Relaxed point defects in InGa4As5 (P21)

Each is one defect in a periodic cell, named by the atoms that it adds and removes. Nearby atoms may have rearranged, and its site needn't be the most stable one. Unless it was free, the lattice is the bulk crystal's, which may come from another functional.

Ga in place of one As atom (As59Ga49In12, charge -2), relaxed in r2SCAN+rVV10:
120
Lattice="0 13.319 0 10.4844 0 10.0997 10.4921 0 -10.0981" pbc="T T T"
As 11.598 2.643 -8.102
Ga 9.268 3.319 -8.051
As 9.184 5.779 -8.073
In 11.661 6.657 -8.073
As 11.626 9.28 -8.118
As 9.197 12.452 -8.068
In 11.675 0.026 -8.047
Ga 9.282 10.001 -8.029
Ga 12.911 3.293 -6.116
Ga 12.82 9.974 -6.09
Ga 8.156 0 -6.033
As 8.131 2.469 -6.049
Ga 8.159 6.647 -6.031
As 8.144 9.122 -6.038
As 12.855 5.775 -5.937
As 12.893 12.399 -5.938
As 4.611 2.45 -4.176
As 11.581 2.457 -4.21
Ga 16.256 3.302 -4.15
As 4.618 9.116 -4.168
As 11.598 9.102 -4.162
Ga 9.321 3.3 -4.068
As 9.345 5.78 -4.068
As 16.354 5.797 -4.051
Ga 9.33 9.996 -4.074
Ga 16.321 9.975 -4.069
As 16.341 12.417 -4.079
As 9.348 12.462 -4.069
Ga 4.651 -0.001 -4.021
Ga 11.656 0.007 -4.05
Ga 4.652 6.66 -4.022
Ga 11.645 6.655 -4.028
Ga 8.201 0.008 -2.084
Ga 15.204 0.007 -2.108
In 12.851 3.302 -2.087
Ga 8.201 6.659 -2.088
Ga 15.194 6.662 -2.095
As 8.281 2.46 -2.032
As 15.32 2.453 -2.033
In 5.809 3.328 -2.025
As 12.846 5.941 -2.01
As 5.849 5.962 -2.007
As 8.299 9.116 -2.038
As 15.283 9.108 -2.032
In 5.833 10.005 -2.023
In 12.826 10.012 -2.037
As 5.851 12.625 -2.004
As 12.843 12.63 -2.01
As 2.38 5.763 -0.124
As 9.365 5.778 -0.131
As 16.35 5.773 -0.132
As 16.352 12.445 -0.131
As 2.377 12.458 -0.118
As 9.359 12.451 -0.119
Ga 4.66 0.012 0.028
Ga 11.631 0.013 -0.004
Ga 18.622 0.012 0.011
Ga 2.363 3.302 0.003
Ga 9.369 3.32 -0.014
Ga 16.3 3.318 -0.012
Ga 4.644 6.67 0.012
Ga 11.633 6.659 -0.01
Ga 18.62 6.663 0.007
Ga 2.351 10.013 -0.013
Ga 9.344 10.003 -0.01
Ga 16.329 10.001 -0.019
As 4.642 2.457 0.119
As 11.644 2.461 0.085
As 18.577 2.461 0.107
As 4.614 9.112 0.11
As 11.616 9.114 0.111
As 18.601 9.116 0.116
In 8.112 0.028 2.02
In 15.14 0.007 2.012
As 8.138 2.648 1.959
As 15.115 2.633 2.012
As 5.693 5.78 2.008
As 12.67 5.784 2.029
In 8.14 6.661 2.019
In 15.14 6.665 2.007
As 8.141 9.285 1.994
As 15.122 9.294 1.994
As 5.672 12.406 2.047
As 12.671 12.445 2.03
Ga 12.763 3.326 2.067
Ga 5.782 9.98 2.067
Ga 12.768 9.993 2.072
Ga 5.755 3.298 2.157
Ga 9.299 3.297 4.009
Ga 16.319 3.326 4.012
Ga 9.326 10.006 4.011
Ga 16.328 9.988 4.009
Ga 11.637 0.004 4.069
Ga 4.659 0.078 4.077
Ga 4.633 2.451 4.057
As 11.619 2.471 4.054
Ga 4.659 6.631 4.067
Ga 11.63 6.65 4.07
As 4.635 9.107 4.06
As 11.625 9.126 4.061
As 9.359 5.763 4.163
As 16.357 5.783 4.151
As 16.36 12.439 4.153
As 9.361 12.455 4.155
As 8.116 9.113 5.933
As 8.094 2.462 5.954
Ga 12.817 3.318 6.015
As 12.837 5.795 6.029
Ga 12.82 9.988 6.022
As 12.835 12.456 6.03
Ga 8.126 0.013 6.085
Ga 8.138 6.666 6.086
Ga 11.699 0.01 8.027
Ga 11.701 6.66 8.031
As 11.808 2.458 8.062
In 9.337 3.325 8.062
As 9.351 5.961 8.101
As 11.795 9.118 8.062
In 9.326 10.008 8.07
As 9.346 12.629 8.1
